Relaxed structures from a DFT study of HF adsorbed on Ru(0001) precovered with 3.9 CO per nm²

They can include metastable forms and reference structures, such as a clean host or a free molecule. Learned potentials proposed many of the starting structures, and made any amorphous part.

A slab (C4FHO4Ru64), relaxed in rev-vdW-DF2 with the first 32 atoms held:
74
Lattice="10.8425 0 0 -5.4212 9.3898 0 0 0 22.5" pbc="T T F"
Ru 0 1.565 6
Ru 2.711 1.565 6
Ru 5.421 1.565 6
Ru 8.132 1.565 6
Ru -1.355 3.912 6
Ru 1.355 3.912 6
Ru 4.066 3.912 6
Ru 6.777 3.912 6
Ru -2.711 6.26 6
Ru 0 6.26 6
Ru 2.711 6.26 6
Ru 5.421 6.26 6
Ru -4.066 8.607 6
Ru -1.355 8.607 6
Ru 1.355 8.607 6
Ru 4.066 8.607 6
Ru 1.355 0.783 8.138
Ru 4.066 0.783 8.138
Ru 6.777 0.783 8.138
Ru 9.487 0.783 8.138
Ru 0 3.13 8.138
Ru 2.711 3.13 8.138
Ru 5.421 3.13 8.138
Ru 8.132 3.13 8.138
Ru -1.355 5.477 8.138
Ru 1.355 5.477 8.138
Ru 4.066 5.477 8.138
Ru 6.777 5.477 8.138
Ru -2.711 7.825 8.138
Ru 0 7.825 8.138
Ru 2.711 7.825 8.138
Ru 5.421 7.825 8.138
Ru 5.436 1.569 10.245
Ru 5.43 6.249 10.249
Ru -4.047 8.609 10.241
Ru 0.003 1.558 10.268
Ru 2.717 1.562 10.26
Ru 8.137 1.558 10.265
Ru -1.339 3.914 10.252
Ru 1.365 3.917 10.292
Ru 4.081 3.9 10.283
Ru 6.771 3.913 10.263
Ru -2.697 6.258 10.271
Ru 0.006 6.256 10.296
Ru 2.723 6.259 10.266
Ru -1.351 8.59 10.261
Ru 1.357 8.602 10.275
Ru 4.068 8.606 10.259
Ru 1.352 0.805 12.315
Ru 6.789 0.78 12.321
Ru 9.481 0.779 12.319
Ru 0.011 3.111 12.323
Ru -1.354 5.489 12.326
Ru 6.809 5.5 12.313
Ru -2.701 7.795 12.321
Ru 0.011 7.821 12.32
Ru 2.706 7.84 12.322
Ru 4.071 0.747 12.444
Ru 2.666 3.086 12.364
Ru 5.426 3.122 12.418
Ru 8.132 3.137 12.446
Ru 1.347 5.489 12.366
Ru 4.075 5.529 12.365
Ru 5.431 7.827 12.448
C 4.08 3.962 13.71
C 4.052 0.621 14.334
C 8.106 3.135 14.339
C 5.413 7.833 14.338
F 1.544 5.347 14.735
O 3.761 4.038 14.894
H 2.372 4.862 14.944
O 4.032 0.553 15.488
O 8.09 3.129 15.495
O 5.398 7.832 15.495

A slab (C4FHO4Ru64), relaxed in rev-vdW-DF2 with the first 32 atoms held:
74
Lattice="10.8425 0 0 -5.4212 9.3898 0 0 0 22.5" pbc="T T F"
Ru 0 1.565 6
Ru 2.711 1.565 6
Ru 5.421 1.565 6
Ru 8.132 1.565 6
Ru -1.355 3.912 6
Ru 1.355 3.912 6
Ru 4.066 3.912 6
Ru 6.777 3.912 6
Ru -2.711 6.26 6
Ru 0 6.26 6
Ru 2.711 6.26 6
Ru 5.421 6.26 6
Ru -4.066 8.607 6
Ru -1.355 8.607 6
Ru 1.355 8.607 6
Ru 4.066 8.607 6
Ru 1.355 0.783 8.138
Ru 4.066 0.783 8.138
Ru 6.777 0.783 8.138
Ru 9.487 0.783 8.138
Ru 0 3.13 8.138
Ru 2.711 3.13 8.138
Ru 5.421 3.13 8.138
Ru 8.132 3.13 8.138
Ru -1.355 5.477 8.138
Ru 1.355 5.477 8.138
Ru 4.066 5.477 8.138
Ru 6.777 5.477 8.138
Ru -2.711 7.825 8.138
Ru 0 7.825 8.138
Ru 2.711 7.825 8.138
Ru 5.421 7.825 8.138
Ru 8.152 1.57 10.246
Ru 5.444 6.265 10.242
Ru -1.332 8.61 10.249
Ru 0.007 1.557 10.265
Ru 2.71 1.559 10.278
Ru 5.424 1.565 10.268
Ru -1.351 3.912 10.267
Ru 1.376 3.921 10.26
Ru 4.072 3.905 10.266
Ru 6.777 3.903 10.276
Ru -2.702 6.252 10.268
Ru -0.001 6.253 10.28
Ru 2.714 6.257 10.275
Ru -4.062 8.607 10.266
Ru 1.363 8.598 10.264
Ru 4.064 8.597 10.278
Ru 1.356 0.779 12.32
Ru 4.059 0.805 12.324
Ru 9.501 0.753 12.321
Ru 2.73 3.098 12.325
Ru 5.421 3.126 12.322
Ru 8.126 3.15 12.323
Ru -1.367 5.47 12.319
Ru 6.792 5.451 12.322
Ru 0.008 7.813 12.318
Ru 2.719 7.834 12.319
Ru 5.417 7.844 12.321
Ru 0.004 3.123 12.447
Ru 1.342 5.499 12.351
Ru 6.786 0.783 12.452
Ru 4.092 5.48 12.461
Ru -2.7 7.828 12.451
C 6.75 0.744 14.341
C -0.072 3 14.331
C 3.946 5.481 14.313
C -2.759 7.807 14.34
F 1.065 5.808 14.932
H 1.89 5.708 15.394
O 6.722 0.713 15.498
O -0.122 2.913 15.485
O 3.739 5.491 15.468
O -2.806 7.79 15.497

A slab (C4FHO4Ru64), relaxed in rev-vdW-DF2 with the first 32 atoms held:
74
Lattice="10.8425 0 0 -5.4212 9.3898 0 0 0 22.5" pbc="T T F"
Ru 0 1.565 6
Ru 2.711 1.565 6
Ru 5.421 1.565 6
Ru 8.132 1.565 6
Ru -1.355 3.912 6
Ru 1.355 3.912 6
Ru 4.066 3.912 6
Ru 6.777 3.912 6
Ru -2.711 6.26 6
Ru 0 6.26 6
Ru 2.711 6.26 6
Ru 5.421 6.26 6
Ru -4.066 8.607 6
Ru -1.355 8.607 6
Ru 1.355 8.607 6
Ru 4.066 8.607 6
Ru 1.355 0.783 8.138
Ru 4.066 0.783 8.138
Ru 6.777 0.783 8.138
Ru 9.487 0.783 8.138
Ru 0 3.13 8.138
Ru 2.711 3.13 8.138
Ru 5.421 3.13 8.138
Ru 8.132 3.13 8.138
Ru -1.355 5.477 8.138
Ru 1.355 5.477 8.138
Ru 4.066 5.477 8.138
Ru 6.777 5.477 8.138
Ru -2.711 7.825 8.138
Ru 0 7.825 8.138
Ru 2.711 7.825 8.138
Ru 5.421 7.825 8.138
Ru 8.153 1.57 10.246
Ru 5.444 6.265 10.242
Ru -1.332 8.61 10.25
Ru 0.007 1.557 10.265
Ru 2.71 1.56 10.278
Ru 5.425 1.565 10.268
Ru -1.351 3.912 10.267
Ru 1.376 3.921 10.26
Ru 4.072 3.905 10.266
Ru 6.777 3.904 10.276
Ru -2.702 6.252 10.268
Ru 0 6.253 10.28
Ru 2.715 6.257 10.275
Ru -4.062 8.607 10.266
Ru 1.364 8.598 10.264
Ru 4.065 8.597 10.278
Ru 1.357 0.778 12.32
Ru 4.061 0.805 12.324
Ru 9.502 0.754 12.322
Ru 2.731 3.098 12.325
Ru 5.422 3.126 12.322
Ru 8.127 3.151 12.323
Ru -1.366 5.469 12.318
Ru 6.793 5.452 12.323
Ru 0.01 7.814 12.318
Ru 2.72 7.835 12.319
Ru 5.419 7.844 12.322
Ru 0.006 3.123 12.447
Ru 1.343 5.499 12.351
Ru 6.788 0.784 12.452
Ru 4.093 5.48 12.461
Ru -2.697 7.828 12.451
C 6.774 0.762 14.341
C -0.054 2.994 14.332
C 3.947 5.487 14.312
C -2.705 7.8 14.341
F 1.066 5.808 14.933
H 1.892 5.712 15.394
O 6.762 0.743 15.499
O -0.092 2.904 15.486
O 3.74 5.501 15.468
O -2.714 7.778 15.499

A slab (C4FHO4Ru64), relaxed in rev-vdW-DF2 with the first 32 atoms held:
74
Lattice="10.8425 0 0 -5.4212 9.3898 0 0 0 22.5" pbc="T T F"
Ru 0 1.565 6
Ru 2.711 1.565 6
Ru 5.421 1.565 6
Ru 8.132 1.565 6
Ru -1.355 3.912 6
Ru 1.355 3.912 6
Ru 4.066 3.912 6
Ru 6.777 3.912 6
Ru -2.711 6.26 6
Ru 0 6.26 6
Ru 2.711 6.26 6
Ru 5.421 6.26 6
Ru -4.066 8.607 6
Ru -1.355 8.607 6
Ru 1.355 8.607 6
Ru 4.066 8.607 6
Ru 1.355 0.783 8.138
Ru 4.066 0.783 8.138
Ru 6.777 0.783 8.138
Ru 9.487 0.783 8.138
Ru 0 3.13 8.138
Ru 2.711 3.13 8.138
Ru 5.421 3.13 8.138
Ru 8.132 3.13 8.138
Ru -1.355 5.477 8.138
Ru 1.355 5.477 8.138
Ru 4.066 5.477 8.138
Ru 6.777 5.477 8.138
Ru -2.711 7.825 8.138
Ru 0 7.825 8.138
Ru 2.711 7.825 8.138
Ru 5.421 7.825 8.138
Ru 8.151 1.571 10.248
Ru 5.437 6.262 10.247
Ru 0.005 1.555 10.265
Ru 2.707 1.574 10.26
Ru 5.429 1.57 10.253
Ru -1.355 3.915 10.26
Ru 1.377 3.921 10.267
Ru 4.075 3.896 10.263
Ru 6.775 3.904 10.278
Ru 0.006 6.248 10.289
Ru -2.701 6.26 10.292
Ru 2.715 6.264 10.274
Ru -4.05 8.611 10.276
Ru -1.336 8.6 10.254
Ru 1.359 8.601 10.254
Ru 4.062 8.598 10.266
Ru 1.337 0.768 12.317
Ru 9.51 0.751 12.318
Ru 2.716 3.126 12.322
Ru 5.438 3.142 12.33
Ru 8.128 3.158 12.323
Ru -1.369 5.49 12.326
Ru 1.348 5.5 12.349
Ru 6.791 5.473 12.323
Ru -2.709 7.812 12.327
Ru -0.002 7.815 12.321
Ru 2.718 7.838 12.317
Ru 5.439 7.842 12.325
Ru 4.042 0.791 12.446
Ru 6.813 0.793 12.443
Ru 0.003 3.123 12.448
Ru 4.089 5.476 12.462
C 7.026 0.794 14.322
C 3.821 0.854 14.323
C -0.046 2.985 14.332
C 3.952 5.499 14.314
F 1.07 5.812 14.946
H 1.897 5.723 15.405
O 7.145 0.793 15.474
O 3.696 0.899 15.474
O -0.075 2.887 15.485
O 3.754 5.523 15.47

A slab (C4FHO4Ru64), relaxed in rev-vdW-DF2 with the first 32 atoms held:
74
Lattice="10.8425 0 0 -5.4212 9.3898 0 0 0 22.5" pbc="T T F"
Ru 0 1.565 6
Ru 2.711 1.565 6
Ru 5.421 1.565 6
Ru 8.132 1.565 6
Ru -1.355 3.912 6
Ru 1.355 3.912 6
Ru 4.066 3.912 6
Ru 6.777 3.912 6
Ru -2.711 6.26 6
Ru 0 6.26 6
Ru 2.711 6.26 6
Ru 5.421 6.26 6
Ru -4.066 8.607 6
Ru -1.355 8.607 6
Ru 1.355 8.607 6
Ru 4.066 8.607 6
Ru 1.355 0.783 8.138
Ru 4.066 0.783 8.138
Ru 6.777 0.783 8.138
Ru 9.487 0.783 8.138
Ru 0 3.13 8.138
Ru 2.711 3.13 8.138
Ru 5.421 3.13 8.138
Ru 8.132 3.13 8.138
Ru -1.355 5.477 8.138
Ru 1.355 5.477 8.138
Ru 4.066 5.477 8.138
Ru 6.777 5.477 8.138
Ru -2.711 7.825 8.138
Ru 0 7.825 8.138
Ru 2.711 7.825 8.138
Ru 5.421 7.825 8.138
Ru 0.02 1.572 10.248
Ru 4.086 3.918 10.245
Ru -2.689 6.262 10.25
Ru 1.377 8.611 10.247
Ru 2.715 1.555 10.259
Ru 5.422 1.556 10.274
Ru 8.134 1.564 10.268
Ru -1.353 3.904 10.276
Ru 1.359 3.911 10.276
Ru 6.782 3.905 10.267
Ru 2.709 6.249 10.289
Ru 0.007 6.252 10.276
Ru 5.421 6.257 10.267
Ru -4.067 8.597 10.274
Ru -1.354 8.604 10.268
Ru 4.07 8.598 10.266
Ru 1.37 0.756 12.32
Ru 4.06 0.784 12.316
Ru 6.773 0.803 12.322
Ru -0.013 3.141 12.323
Ru 5.436 3.105 12.323
Ru 8.134 3.129 12.321
Ru -1.35 5.453 12.323
Ru 4.072 5.496 12.323
Ru -2.722 7.844 12.322
Ru 2.728 7.81 12.325
Ru 5.418 7.821 12.319
Ru 1.348 5.479 12.351
Ru 0.003 7.844 12.438
Ru 9.496 0.786 12.454
Ru 2.731 3.118 12.455
Ru 6.785 5.48 12.454
C 9.467 0.783 14.342
C 2.685 3.134 14.311
C 6.748 5.465 14.343
C -0.156 8.037 14.315
F 1.225 5.577 14.962
H 1.649 4.848 15.398
O 9.446 0.78 15.501
O 2.593 3.238 15.476
O 6.718 5.452 15.501
O -0.27 8.171 15.459
